Relaxed structures from a DFT study of a vacancy of W in free-standing monolayer WSi2N4

They can include metastable forms and reference structures, such as a clean host or a free molecule. Learned potentials proposed many of the starting structures, and made any amorphous part.

A slab (N144Si72W35, net moment 2 μB), relaxed in r2SCAN+rVV10:
251
Lattice="17.354 0 0 -8.677 15.029 0 0 0 23" pbc="T T F"
N 1.439 0.827 8.04
N 4.332 0.833 8.038
N 7.228 0.836 8.029
N 10.123 0.836 8.028
N 13.018 0.835 8.032
N 15.914 0.832 8.047
N 2.887 3.332 8.04
N 5.782 3.339 8.028
N 8.675 3.34 8.027
N 11.569 3.34 8.028
N 14.463 3.337 8.032
N -0.001 3.351 7.996
N -1.447 5.848 8.024
N 1.447 5.848 8.023
N 4.338 5.842 8.029
N 7.23 5.845 8.027
N 10.122 5.845 8.027
N 13.014 5.844 8.028
N -2.892 8.349 8.025
N 2.893 8.349 8.026
N 0.001 8.351 8.021
N 5.786 8.351 8.029
N 8.677 8.352 8.028
N 11.567 8.351 8.029
N -4.334 10.85 8.024
N -1.443 10.852 8.021
N 1.446 10.853 8.021
N 4.336 10.852 8.023
N 7.235 10.862 8.039
N 10.121 10.86 8.038
N -5.768 13.349 7.989
N -2.886 13.357 8.024
N 0.001 13.359 8.025
N 2.889 13.358 8.023
N 5.775 13.355 7.997
N 8.68 13.369 8.04
Si 2.874 1.657 8.535
Si 5.777 1.668 8.519
Si 8.676 1.67 8.518
Si 11.574 1.668 8.518
Si 14.474 1.663 8.528
Si -1.44 4.173 8.514
Si 1.437 4.173 8.513
Si 4.332 4.169 8.519
Si 7.228 4.174 8.517
Si 10.123 4.174 8.517
Si 13.019 4.171 8.518
Si -2.892 6.678 8.517
Si 0 6.68 8.512
Si 2.891 6.679 8.517
Si 5.784 6.68 8.518
Si 8.676 6.682 8.517
Si 11.569 6.68 8.518
Si -4.338 9.184 8.517
Si -1.445 9.183 8.513
Si 1.446 9.184 8.514
Si 4.339 9.186 8.517
Si 7.232 9.193 8.519
Si 10.121 9.192 8.519
Si -5.779 11.695 8.511
Si -2.889 11.687 8.512
Si 0.001 11.689 8.513
Si 2.892 11.689 8.512
Si 5.781 11.698 8.514
Si 8.678 11.711 8.535
Si -7.219 14.187 8.549
Si -4.341 14.186 8.511
Si -1.445 14.193 8.517
Si 1.448 14.194 8.517
Si 4.343 14.19 8.514
Si 0.001 1.675 8.556
Si 7.227 14.191 8.556
N -0.001 6.69 10.249
N -2.88 11.682 10.248
N 2.883 11.685 10.249
N -7.096 14.116 10.243
N 2.85 1.636 10.273
N 5.775 1.671 10.255
N 8.675 1.672 10.254
N 11.571 1.671 10.254
N 14.479 1.66 10.263
N 0.014 1.788 10.253
N -1.45 4.191 10.253
N 1.444 4.199 10.253
N 4.333 4.167 10.255
N 7.227 4.174 10.253
N 10.121 4.176 10.253
N 13.015 4.173 10.254
N -2.894 6.681 10.253
N 2.893 6.682 10.254
N 5.784 6.68 10.254
N 8.676 6.682 10.253
N 11.566 6.68 10.254
N -4.336 9.18 10.253
N -1.444 9.184 10.25
N 1.445 9.185 10.251
N 4.337 9.183 10.254
N 7.234 9.192 10.255
N 10.117 9.192 10.255
N -5.761 11.674 10.254
N 0.001 11.688 10.25
N 5.763 11.679 10.253
N 8.685 11.741 10.272
N 7.137 14.124 10.254
N -4.314 14.181 10.254
N -1.441 14.194 10.253
N 1.444 14.195 10.253
N 4.322 14.189 10.253
W 5.79 0 11.5
W 8.677 0.001 11.5
W 11.567 0 11.5
W -1.417 2.504 11.5
W 1.375 2.523 11.5
W 4.313 2.492 11.5
W 7.225 2.504 11.5
W 10.124 2.506 11.5
W 13.025 2.499 11.5
W -2.894 5.011 11.5
W -0.003 5.029 11.5
W 2.893 5.011 11.5
W 5.78 5.006 11.5
W 8.674 5.011 11.5
W 11.569 5.008 11.5
W -4.339 7.514 11.5
W -1.447 7.517 11.5
W 1.445 7.518 11.5
W 4.338 7.515 11.5
W 7.231 7.52 11.5
W 10.12 7.52 11.5
W -5.782 10.014 11.5
W -2.888 10.016 11.5
W 0 10.019 11.5
W 2.889 10.018 11.5
W 5.784 10.018 11.5
W 8.676 10.047 11.5
W -4.316 12.511 11.5
W -1.441 12.522 11.5
W 1.444 12.523 11.5
W 4.321 12.517 11.5
W -7.184 12.558 11.5
W 7.181 12.576 11.5
W -5.791 14.97 11.5
W 5.801 15.004 11.5
N 2.85 1.636 12.728
N 5.775 1.671 12.745
N 8.675 1.672 12.747
N 11.57 1.671 12.746
N 14.479 1.66 12.738
N 0.014 1.788 12.747
N -1.45 4.191 12.747
N 1.444 4.199 12.747
N 4.333 4.167 12.746
N 7.227 4.174 12.747
N 10.121 4.176 12.747
N 13.015 4.173 12.746
N -2.894 6.682 12.748
N 2.893 6.682 12.747
N 5.784 6.68 12.747
N 8.676 6.682 12.747
N 11.566 6.68 12.747
N -4.336 9.18 12.747
N 1.445 9.185 12.75
N 4.337 9.183 12.747
N 7.234 9.192 12.746
N 10.117 9.192 12.745
N -5.762 11.674 12.746
N 5.763 11.679 12.747
N 8.685 11.741 12.728
N 7.137 14.124 12.747
N -4.314 14.181 12.746
N -1.441 14.194 12.747
N 1.444 14.195 12.748
N 4.322 14.189 12.747
N -0.001 6.69 12.751
N -1.444 9.184 12.75
N -2.88 11.682 12.752
N 0.001 11.688 12.75
N 2.883 11.685 12.751
N -7.095 14.116 12.757
Si 0.001 1.675 14.444
Si 7.227 14.19 14.444
Si 2.874 1.657 14.465
Si 5.777 1.668 14.481
Si 8.676 1.67 14.483
Si 11.574 1.668 14.482
Si 14.474 1.663 14.473
Si -1.44 4.173 14.486
Si 1.437 4.173 14.487
Si 4.332 4.169 14.481
Si 7.228 4.174 14.484
Si 10.123 4.174 14.484
Si 13.019 4.171 14.482
Si -2.892 6.678 14.484
Si 0 6.68 14.488
Si 2.891 6.679 14.483
Si 5.784 6.68 14.483
Si 8.676 6.682 14.484
Si 11.569 6.68 14.483
Si -4.338 9.184 14.483
Si -1.445 9.183 14.487
Si 1.446 9.184 14.487
Si 4.339 9.186 14.483
Si 7.232 9.193 14.481
Si 10.121 9.192 14.481
Si -5.779 11.695 14.489
Si -2.889 11.687 14.489
Si 0.001 11.689 14.487
Si 2.892 11.689 14.488
Si 5.781 11.698 14.487
Si 8.679 11.711 14.466
Si -7.219 14.187 14.452
Si -4.341 14.186 14.489
Si -1.445 14.193 14.483
Si 1.448 14.194 14.484
Si 4.343 14.19 14.486
N 1.439 0.827 14.961
N 4.332 0.833 14.962
N 7.228 0.836 14.971
N 10.123 0.836 14.972
N 13.018 0.835 14.968
N 15.914 0.831 14.953
N 2.888 3.332 14.961
N 5.782 3.339 14.973
N 8.675 3.34 14.973
N 11.569 3.34 14.973
N 14.463 3.337 14.968
N -0.001 3.351 15.004
N -1.447 5.848 14.977
N 1.447 5.848 14.978
N 4.338 5.842 14.971
N 7.23 5.845 14.973
N 10.122 5.845 14.973
N 13.014 5.844 14.972
N -2.892 8.349 14.975
N 2.893 8.349 14.974
N 0.001 8.351 14.979
N 5.787 8.351 14.971
N 8.677 8.352 14.973
N 11.567 8.351 14.971
N -4.334 10.85 14.976
N -1.443 10.852 14.98
N 1.445 10.853 14.979
N 4.336 10.852 14.978
N 7.235 10.862 14.961
N 10.121 10.86 14.962
N -5.768 13.349 15.011
N -2.886 13.357 14.976
N 0.001 13.359 14.975
N 2.889 13.358 14.977
N 5.775 13.354 15.003
N 8.68 13.369 14.96

A slab (N144Si72W35, charge +1, net moment 1 μB), relaxed in r2SCAN+rVV10:
251
Lattice="17.354 0 0 -8.677 15.029 0 0 0 23" pbc="T T F"
N 1.437 0.83 8.045
N 4.33 0.834 8.042
N 7.228 0.836 8.033
N 10.124 0.836 8.033
N 13.022 0.834 8.042
N 15.916 0.829 8.044
N 2.888 3.333 8.042
N 5.782 3.338 8.031
N 8.676 3.34 8.03
N 11.57 3.338 8.031
N 14.465 3.333 8.042
N -0.001 3.354 7.998
N -1.448 5.848 8.028
N 1.447 5.848 8.028
N 4.338 5.842 8.033
N 7.23 5.844 8.03
N 10.122 5.844 8.03
N 13.015 5.842 8.033
N -2.893 8.349 8.029
N 2.892 8.349 8.029
N -0.001 8.351 8.025
N 5.786 8.35 8.033
N 8.676 8.351 8.031
N 11.567 8.35 8.033
N -4.336 10.851 8.028
N -1.445 10.853 8.025
N 1.444 10.853 8.025
N 4.335 10.851 8.028
N 7.234 10.86 8.042
N 10.119 10.86 8.042
N -5.773 13.351 7.998
N -2.889 13.358 8.028
N -0.001 13.359 8.029
N 2.887 13.358 8.028
N 5.772 13.351 7.998
N 8.676 13.368 8.044
Si -0.001 1.679 8.541
Si 2.875 1.66 8.528
Si 5.778 1.668 8.516
Si 8.676 1.67 8.515
Si 11.574 1.668 8.516
Si 14.477 1.66 8.527
Si -1.44 4.176 8.509
Si 1.439 4.176 8.509
Si 4.334 4.17 8.516
Si 7.229 4.174 8.514
Si 10.124 4.173 8.514
Si 13.019 4.17 8.516
Si -2.893 6.679 8.514
Si -0.001 6.682 8.509
Si 2.892 6.679 8.514
Si 5.784 6.679 8.515
Si 8.676 6.681 8.514
Si 11.568 6.679 8.515
Si -4.339 9.184 8.514
Si -1.447 9.184 8.511
Si 1.445 9.184 8.511
Si 4.338 9.184 8.514
Si 7.232 9.189 8.516
Si 10.121 9.189 8.516
Si -5.781 11.694 8.509
Si -2.891 11.687 8.509
Si -0.001 11.689 8.511
Si 2.889 11.687 8.509
Si 5.779 11.694 8.509
Si 8.676 11.708 8.527
Si -7.223 14.189 8.542
Si -4.341 14.187 8.509
Si -1.447 14.194 8.514
Si 1.445 14.194 8.514
Si 4.34 14.187 8.508
Si 7.222 14.189 8.541
N -0.001 1.81 10.245
N -0.001 6.691 10.249
N -2.883 11.683 10.249
N 2.882 11.683 10.249
N -7.109 14.123 10.245
N 7.109 14.123 10.245
N 2.847 1.644 10.272
N 14.506 1.644 10.272
N 5.775 1.67 10.255
N 8.676 1.672 10.254
N 11.577 1.67 10.255
N -1.448 4.198 10.255
N 1.446 4.198 10.255
N 4.334 4.166 10.255
N 7.229 4.173 10.253
N 10.124 4.173 10.253
N 13.018 4.166 10.255
N -2.895 6.682 10.253
N 2.894 6.682 10.253
N 5.786 6.678 10.254
N 8.676 6.681 10.253
N 11.567 6.678 10.254
N -4.338 9.181 10.253
N -1.446 9.185 10.251
N 1.444 9.185 10.251
N 4.337 9.181 10.253
N 7.235 9.191 10.255
N 10.117 9.191 10.255
N -5.765 11.676 10.254
N -0.001 11.688 10.251
N 5.764 11.676 10.254
N 8.677 11.741 10.272
N -4.318 14.183 10.255
N -1.444 14.194 10.253
N 1.442 14.194 10.253
N 4.317 14.183 10.254
W 5.789 0.002 11.5
W 8.676 0.001 11.5
W 11.563 0.002 11.5
W -1.392 2.527 11.5
W 1.39 2.527 11.5
W 4.315 2.491 11.5
W 7.226 2.504 11.5
W 10.127 2.504 11.5
W 13.038 2.491 11.5
W -0.001 5.033 11.5
W 2.896 5.013 11.5
W 5.782 5.006 11.5
W 8.676 5.009 11.5
W 11.571 5.006 11.5
W 14.456 5.013 11.5
W -1.447 7.518 11.5
W 1.446 7.518 11.5
W 4.339 7.513 11.5
W 7.232 7.517 11.5
W 10.121 7.517 11.5
W 13.014 7.513 11.5
W -2.89 10.017 11.5
W -0.001 10.019 11.5
W 2.888 10.017 11.5
W 5.783 10.013 11.5
W 8.676 10.045 11.5
W 11.569 10.013 11.5
W -4.318 12.512 11.5
W -1.443 12.522 11.5
W 1.442 12.522 11.5
W 4.317 12.512 11.5
W -7.184 12.56 11.5
W 7.183 12.56 11.5
W -5.793 14.969 11.5
W 5.792 14.969 11.5
N 2.847 1.644 12.728
N 14.506 1.643 12.728
N 5.775 1.67 12.745
N 8.676 1.672 12.746
N 11.577 1.67 12.745
N -1.448 4.198 12.745
N 1.446 4.198 12.745
N 4.334 4.166 12.745
N 7.229 4.174 12.746
N 10.124 4.173 12.746
N 13.018 4.166 12.745
N -2.895 6.682 12.746
N 2.894 6.682 12.746
N 5.786 6.678 12.746
N 8.676 6.681 12.746
N 11.567 6.678 12.746
N -4.338 9.181 12.746
N -1.446 9.185 12.749
N 1.444 9.185 12.749
N 4.337 9.181 12.746
N 7.235 9.191 12.745
N 10.117 9.191 12.745
N -5.765 11.676 12.745
N -0.001 11.688 12.749
N 5.764 11.676 12.745
N 8.677 11.741 12.728
N -4.318 14.183 12.745
N -1.444 14.194 12.746
N 1.442 14.194 12.746
N 4.317 14.183 12.745
N 0 1.811 12.755
N -0.001 6.691 12.751
N -2.883 11.683 12.751
N 2.882 11.683 12.751
N -7.11 14.123 12.755
N 7.108 14.123 12.755
Si -0.001 1.679 14.459
Si 2.875 1.66 14.473
Si 5.778 1.668 14.484
Si 8.676 1.67 14.485
Si 11.574 1.668 14.484
Si 14.478 1.66 14.472
Si -1.44 4.176 14.491
Si 1.439 4.176 14.491
Si 4.334 4.17 14.484
Si 7.229 4.173 14.486
Si 10.124 4.173 14.486
Si 13.019 4.17 14.484
Si -2.893 6.679 14.485
Si -0.001 6.682 14.491
Si 2.892 6.679 14.485
Si 5.784 6.679 14.485
Si 8.676 6.681 14.486
Si 11.568 6.679 14.485
Si -4.339 9.184 14.485
Si -1.447 9.184 14.489
Si 1.445 9.184 14.489
Si 4.338 9.184 14.485
Si 7.232 9.19 14.484
Si 10.121 9.19 14.484
Si -5.781 11.694 14.491
Si -2.891 11.688 14.491
Si -0.001 11.689 14.489
Si 2.889 11.688 14.491
Si 5.779 11.694 14.491
Si 8.676 11.708 14.472
Si -7.223 14.189 14.459
Si -4.341 14.187 14.491
Si -1.447 14.194 14.485
Si 1.445 14.194 14.485
Si 4.34 14.187 14.491
Si 7.222 14.189 14.459
N 1.437 0.83 14.956
N 4.331 0.834 14.958
N 7.228 0.836 14.967
N 10.125 0.836 14.967
N 13.022 0.834 14.958
N 15.915 0.83 14.956
N 2.888 3.333 14.958
N 5.782 3.338 14.969
N 8.676 3.34 14.969
N 11.57 3.338 14.969
N 14.465 3.333 14.958
N -0.001 3.354 15.002
N -1.448 5.848 14.972
N 1.447 5.848 14.972
N 4.338 5.842 14.967
N 7.231 5.844 14.969
N 10.122 5.844 14.969
N 13.015 5.842 14.967
N -2.893 8.349 14.97
N 2.892 8.349 14.97
N -0.001 8.351 14.975
N 5.786 8.35 14.967
N 8.676 8.351 14.969
N 11.567 8.35 14.967
N -4.336 10.851 14.972
N -1.445 10.853 14.975
N 1.444 10.853 14.975
N 4.335 10.851 14.972
N 7.234 10.861 14.957
N 10.119 10.86 14.957
N -5.773 13.352 15.001
N -2.889 13.358 14.972
N -0.001 13.359 14.97
N 2.887 13.358 14.972
N 5.771 13.352 15.002
N 8.676 13.369 14.955

A slab (N144Si72W35), relaxed in HSE06:
251
Lattice="17.3367 0 0 -8.6683 15.014 0 0 0 23" pbc="T T F"
N 4.326 0.834 8.047
N 7.221 0.835 8.035
N 10.115 0.835 8.035
N 13.011 0.834 8.048
N 15.901 0.828 8.05
N 2.885 3.33 8.047
N 5.777 3.335 8.033
N 8.668 3.337 8.032
N 11.56 3.335 8.033
N 14.452 3.33 8.048
N 0 3.353 8
N -1.446 5.844 8.03
N 1.446 5.844 8.03
N 4.334 5.836 8.035
N 7.224 5.839 8.032
N 10.113 5.838 8.032
N 13.002 5.836 8.035
N -2.89 8.341 8.031
N 0 8.344 8.026
N 2.89 8.341 8.031
N 5.781 8.342 8.035
N 8.668 8.343 8.033
N 11.555 8.342 8.035
N -4.331 10.84 8.03
N -1.443 10.842 8.025
N 1.443 10.842 8.026
N 4.331 10.84 8.03
N 7.227 10.851 8.047
N 10.109 10.851 8.047
N -5.765 13.338 7.999
N -2.885 13.344 8.03
N 0 13.346 8.031
N 2.884 13.345 8.03
N 5.765 13.338 7.999
N 8.668 13.356 8.049
N 1.435 0.829 8.05
Si 2.872 1.658 8.541
Si 5.773 1.667 8.527
Si 8.668 1.669 8.525
Si 11.563 1.667 8.527
Si 14.465 1.658 8.541
Si -1.438 4.173 8.519
Si 1.438 4.174 8.519
Si 4.33 4.166 8.527
Si 7.222 4.17 8.524
Si 10.114 4.17 8.524
Si 13.006 4.166 8.527
Si -2.89 6.673 8.525
Si 0 6.677 8.519
Si 2.89 6.674 8.525
Si 5.779 6.673 8.525
Si 8.668 6.674 8.524
Si 11.557 6.672 8.525
Si -4.334 9.174 8.524
Si -1.444 9.175 8.521
Si 1.444 9.175 8.521
Si 4.334 9.174 8.525
Si 7.226 9.181 8.527
Si 10.111 9.18 8.526
Si -5.773 11.682 8.518
Si -2.886 11.676 8.519
Si 0 11.677 8.521
Si 2.886 11.676 8.519
Si 5.773 11.682 8.519
Si 8.668 11.698 8.54
Si -4.335 14.173 8.519
Si -1.444 14.18 8.524
Si 1.444 14.18 8.525
Si 4.335 14.172 8.519
Si 0 1.68 8.551
Si -7.213 14.174 8.551
Si 7.213 14.174 8.552
N -0.001 1.826 10.25
N -7.088 14.102 10.25
N 2.84 1.64 10.281
N 14.497 1.64 10.281
N 5.77 1.67 10.261
N 8.669 1.67 10.259
N 11.567 1.67 10.261
N -1.445 4.2 10.262
N 1.445 4.2 10.262
N 4.331 4.163 10.261
N 7.222 4.17 10.258
N 10.114 4.17 10.259
N 13.006 4.162 10.261
N -2.892 6.676 10.259
N 0 6.688 10.254
N 2.892 6.677 10.259
N 5.781 6.672 10.259
N 8.668 6.674 10.258
N 11.556 6.672 10.259
N -4.332 9.171 10.259
N -1.443 9.176 10.255
N 1.443 9.176 10.256
N 4.332 9.171 10.259
N 7.229 9.182 10.261
N 10.108 9.182 10.26
N -5.754 11.662 10.261
N -2.876 11.67 10.253
N 0 11.676 10.255
N 2.876 11.67 10.254
N 5.754 11.662 10.261
N 8.668 11.735 10.281
N 7.089 14.102 10.25
N -4.308 14.166 10.261
N -1.44 14.18 10.259
N 1.44 14.18 10.259
N 4.308 14.166 10.262
W 5.787 0.002 11.5
W 8.668 0.001 11.5
W 11.549 0.002 11.5
W -1.387 2.537 11.5
W 1.387 2.537 11.501
W 4.31 2.489 11.5
W 7.22 2.502 11.5
W 10.117 2.502 11.5
W 13.026 2.489 11.501
W 0 5.036 11.5
W 2.896 5.011 11.5
W 5.777 5.001 11.5
W 8.668 5.005 11.5
W 11.56 5.001 11.5
W 14.441 5.011 11.501
W -4.335 7.506 11.5
W -1.445 7.513 11.5
W 1.445 7.513 11.5
W 4.335 7.506 11.5
W 7.226 7.51 11.5
W 10.111 7.51 11.5
W -2.884 10.006 11.5
W 0 10.009 11.5
W 2.884 10.006 11.5
W 5.777 10.001 11.5
W 8.668 10.037 11.5
W 11.56 10.001 11.5
W -7.165 12.544 11.5
W -4.308 12.496 11.5
W -1.439 12.509 11.5
W 1.439 12.509 11.5
W 4.308 12.496 11.5
W 7.165 12.545 11.5
W -5.778 14.947 11.499
W 5.778 14.947 11.501
N 2.84 1.64 12.719
N 14.497 1.639 12.72
N 5.77 1.67 12.739
N 8.668 1.67 12.741
N 11.567 1.669 12.74
N 0.001 1.824 12.75
N -1.445 4.2 12.739
N 1.446 4.2 12.739
N 4.331 4.162 12.74
N 7.222 4.17 12.742
N 10.115 4.17 12.742
N 13.006 4.162 12.74
N -2.892 6.677 12.741
N 0 6.688 12.747
N 2.892 6.677 12.742
N 5.781 6.672 12.741
N 8.668 6.674 12.742
N 11.556 6.672 12.741
N -4.332 9.171 12.741
N -1.443 9.176 12.745
N 1.443 9.176 12.745
N 4.332 9.171 12.741
N 7.229 9.182 12.739
N 10.108 9.182 12.739
N -5.754 11.662 12.738
N -2.877 11.67 12.746
N 0 11.676 12.745
N 2.876 11.67 12.747
N 5.754 11.662 12.739
N 8.668 11.734 12.719
N -4.308 14.166 12.738
N -1.44 14.18 12.741
N 1.44 14.18 12.742
N 4.308 14.166 12.739
N -7.088 14.101 12.75
N 7.088 14.102 12.751
Si 0 1.68 14.449
Si -7.213 14.174 14.448
Si 7.213 14.174 14.449
Si 2.872 1.658 14.459
Si 5.773 1.667 14.473
Si 8.668 1.669 14.475
Si 11.563 1.667 14.474
Si 14.465 1.658 14.46
Si -1.438 4.173 14.482
Si 1.438 4.173 14.482
Si 4.331 4.166 14.474
Si 7.222 4.17 14.477
Si 10.114 4.17 14.477
Si 13.006 4.166 14.474
Si -2.89 6.673 14.476
Si 0 6.677 14.482
Si 2.89 6.673 14.476
Si 5.779 6.672 14.475
Si 8.668 6.674 14.476
Si 11.557 6.672 14.475
Si -4.334 9.174 14.475
Si -1.444 9.175 14.48
Si 1.444 9.175 14.48
Si 4.334 9.175 14.476
Si 7.226 9.18 14.473
Si 10.111 9.18 14.473
Si -5.773 11.682 14.481
Si -2.886 11.676 14.481
Si 0 11.677 14.48
Si 2.886 11.676 14.481
Si 5.773 11.682 14.481
Si 8.668 11.698 14.459
Si -4.335 14.172 14.481
Si -1.444 14.18 14.475
Si 1.444 14.18 14.476
Si 4.335 14.173 14.481
N 1.436 0.829 14.95
N 4.326 0.833 14.952
N 7.221 0.835 14.965
N 10.115 0.835 14.966
N 13.011 0.833 14.953
N 15.901 0.829 14.951
N 2.885 3.33 14.953
N 5.777 3.335 14.967
N 8.668 3.337 14.969
N 11.56 3.335 14.968
N 14.452 3.329 14.954
N 0 3.353 15.001
N -1.446 5.844 14.971
N 1.446 5.844 14.97
N 4.334 5.836 14.965
N 7.224 5.839 14.968
N 10.113 5.838 14.969
N 13.002 5.836 14.966
N -2.89 8.341 14.969
N 0 8.344 14.975
N 2.89 8.341 14.97
N 5.781 8.342 14.965
N 8.668 8.343 14.967
N 11.556 8.342 14.965
N -4.331 10.84 14.97
N -1.443 10.842 14.975
N 1.443 10.842 14.975
N 4.331 10.84 14.97
N 7.227 10.851 14.953
N 10.11 10.851 14.952
N -5.764 13.337 15.001
N -2.884 13.344 14.97
N 0 13.346 14.97
N 2.885 13.345 14.97
N 5.765 13.338 15.001
N 8.669 13.357 14.95

A slab (N144Si72W35, charge -1, net moment 1 μB), relaxed in r2SCAN+rVV10:
251
Lattice="17.354 0 0 -8.677 15.029 0 0 0 23" pbc="T T F"
N 1.439 0.831 8.04
N 4.334 0.835 8.025
N 7.23 0.836 8.02
N 10.125 0.836 8.022
N 13.022 0.833 8.032
N 15.914 0.827 8.033
N 2.89 3.337 8.025
N 5.784 3.34 8.02
N 8.678 3.34 8.019
N 11.571 3.338 8.02
N 14.466 3.331 8.034
N 0 3.35 7.991
N -1.448 5.847 8.016
N 1.446 5.848 8.017
N 4.339 5.844 8.02
N 7.231 5.845 8.019
N 10.123 5.845 8.019
N 13.015 5.842 8.022
N -2.894 8.349 8.018
N 2.891 8.348 8.017
N -0.002 8.35 8.013
N 5.786 8.351 8.022
N 8.676 8.352 8.02
N 11.567 8.351 8.022
N 4.333 10.85 8.017
N -4.337 10.852 8.015
N -1.446 10.853 8.013
N 1.442 10.852 8.013
N 7.232 10.86 8.032
N 10.118 10.862 8.033
N 5.767 13.349 7.984
N -5.776 13.354 7.992
N -2.89 13.358 8.016
N -0.002 13.359 8.017
N 2.886 13.357 8.017
N 8.673 13.368 8.033
Si 2.879 1.662 8.529
Si 5.779 1.668 8.519
Si 8.677 1.67 8.518
Si 11.576 1.667 8.52
Si 14.48 1.657 8.536
Si -1.437 4.173 8.515
Si 1.439 4.172 8.516
Si 4.334 4.171 8.519
Si 7.23 4.174 8.517
Si 10.125 4.174 8.517
Si 13.021 4.169 8.52
Si -2.892 6.678 8.518
Si 0 6.68 8.513
Si 2.891 6.678 8.517
Si 5.784 6.68 8.518
Si 8.677 6.682 8.517
Si 11.569 6.68 8.518
Si -4.34 9.186 8.518
Si -1.447 9.184 8.514
Si 1.444 9.183 8.514
Si 4.337 9.183 8.518
Si 7.232 9.191 8.52
Si 10.121 9.192 8.52
Si -5.782 11.698 8.515
Si -2.893 11.689 8.512
Si -0.002 11.688 8.514
Si 2.888 11.687 8.512
Si 5.778 11.695 8.513
Si 8.674 11.711 8.536
Si -4.344 14.19 8.516
Si -1.448 14.194 8.517
Si 1.444 14.193 8.517
Si 4.34 14.186 8.513
Si 7.219 14.187 8.549
Si -0.002 1.674 8.557
Si -7.229 14.191 8.557
N 8.678 1.672 10.25
N 7.232 4.176 10.249
N 10.126 4.174 10.249
N -2.894 6.682 10.25
N 0 6.69 10.245
N 2.894 6.682 10.249
N 5.787 6.68 10.25
N 8.678 6.682 10.249
N -4.337 9.182 10.25
N -1.446 9.185 10.247
N 1.443 9.184 10.247
N 4.335 9.18 10.249
N -2.883 11.684 10.245
N -0.002 11.687 10.247
N 2.878 11.681 10.245
N 7.095 14.117 10.241
N -1.444 14.194 10.249
N 1.44 14.193 10.249
N 14.503 1.636 10.27
N 2.874 1.66 10.259
N 5.783 1.67 10.25
N 11.578 1.671 10.252
N -0.014 1.787 10.251
N -1.445 4.2 10.251
N 1.449 4.192 10.251
N 4.338 4.173 10.25
N 13.02 4.167 10.251
N 11.569 6.679 10.25
N 7.236 9.191 10.252
N 10.119 9.192 10.251
N -5.763 11.678 10.251
N 5.76 11.674 10.252
N 8.667 11.741 10.27
N -7.138 14.125 10.251
N -4.322 14.188 10.251
N 4.312 14.18 10.252
W 5.788 0.001 11.5
W 8.675 0.001 11.5
W 11.562 0 11.5
W -1.375 2.525 11.5
W 1.415 2.506 11.5
W 4.327 2.498 11.5
W 7.23 2.506 11.5
W 10.128 2.504 11.5
W 13.041 2.491 11.5
W -2.895 5.012 11.5
W 0.002 5.029 11.5
W 2.895 5.012 11.5
W 5.785 5.008 11.5
W 8.679 5.011 11.5
W 11.573 5.006 11.5
W -4.339 7.515 11.5
W -1.446 7.518 11.5
W 1.446 7.517 11.5
W 4.338 7.513 11.5
W 7.233 7.519 11.5
W 10.122 7.519 11.5
W -2.889 10.018 11.5
W -0.001 10.019 11.5
W 2.886 10.015 11.5
W 5.781 10.013 11.5
W 8.678 10.048 11.5
W 11.57 10.016 11.5
W -4.321 12.517 11.5
W -1.444 12.523 11.5
W 1.439 12.521 11.5
W 4.314 12.51 11.5
W -7.179 12.575 11.5
W 7.182 12.557 11.5
W -5.8 15.001 11.5
W 5.789 14.967 11.5
N 14.503 1.636 12.73
N 2.874 1.66 12.741
N 5.783 1.67 12.75
N 11.578 1.671 12.748
N -0.014 1.787 12.75
N -1.445 4.2 12.75
N 1.449 4.192 12.749
N 4.338 4.173 12.75
N 13.02 4.167 12.749
N 7.236 9.191 12.748
N 10.119 9.192 12.749
N -5.763 11.678 12.749
N 5.76 11.674 12.748
N 8.667 11.741 12.73
N -7.139 14.125 12.749
N -4.322 14.188 12.749
N 4.312 14.18 12.748
N 8.678 1.672 12.75
N 7.232 4.175 12.751
N 10.126 4.174 12.751
N -2.894 6.682 12.75
N 0 6.69 12.755
N 2.894 6.682 12.751
N 5.787 6.68 12.75
N 8.678 6.682 12.751
N 11.569 6.679 12.75
N -4.337 9.182 12.75
N -1.446 9.185 12.753
N 1.443 9.184 12.754
N 4.335 9.18 12.751
N -2.883 11.684 12.755
N -0.002 11.687 12.753
N 2.878 11.681 12.755
N 7.095 14.117 12.759
N -1.444 14.194 12.751
N 1.44 14.193 12.751
Si -0.002 1.674 14.443
Si -7.228 14.191 14.443
Si 2.879 1.663 14.471
Si 5.779 1.668 14.481
Si 8.677 1.67 14.482
Si 11.576 1.667 14.48
Si 14.48 1.657 14.464
Si -1.437 4.173 14.486
Si 1.439 4.173 14.485
Si 4.334 4.171 14.481
Si 7.23 4.174 14.483
Si 10.125 4.174 14.483
Si 13.021 4.169 14.48
Si -2.892 6.678 14.483
Si 0 6.68 14.488
Si 2.891 6.678 14.483
Si 5.784 6.68 14.482
Si 8.677 6.682 14.483
Si 11.569 6.68 14.482
Si -4.34 9.186 14.482
Si -1.447 9.184 14.486
Si 1.444 9.183 14.486
Si 4.337 9.183 14.483
Si 7.232 9.191 14.48
Si 10.121 9.192 14.48
Si -5.782 11.698 14.485
Si -2.893 11.689 14.488
Si -0.002 11.688 14.486
Si 2.888 11.687 14.488
Si 5.778 11.695 14.487
Si 8.674 11.711 14.464
Si -4.344 14.19 14.484
Si -1.448 14.194 14.483
Si 1.444 14.193 14.483
Si 4.34 14.186 14.487
Si 7.219 14.188 14.451
N 1.439 0.831 14.96
N 4.335 0.835 14.975
N 7.23 0.836 14.98
N 10.125 0.836 14.978
N 13.021 0.833 14.968
N 15.914 0.827 14.968
N 2.89 3.337 14.975
N 5.784 3.34 14.98
N 8.678 3.34 14.981
N 11.571 3.338 14.98
N 14.466 3.332 14.967
N 0 3.351 15.009
N -1.448 5.848 14.985
N 1.447 5.848 14.984
N 4.339 5.844 14.98
N 7.231 5.845 14.981
N 10.123 5.845 14.981
N 13.015 5.842 14.978
N -2.894 8.349 14.982
N 2.891 8.348 14.983
N -0.002 8.35 14.987
N 5.786 8.351 14.978
N 8.677 8.352 14.98
N 11.567 8.351 14.978
N 4.333 10.85 14.983
N -4.337 10.852 14.984
N -1.446 10.853 14.987
N 1.442 10.852 14.987
N 7.232 10.86 14.968
N 10.118 10.862 14.967
N 5.767 13.349 15.016
N -5.776 13.354 15.008
N -2.89 13.358 14.984
N -0.002 13.359 14.983
N 2.886 13.357 14.983
N 8.673 13.368 14.967
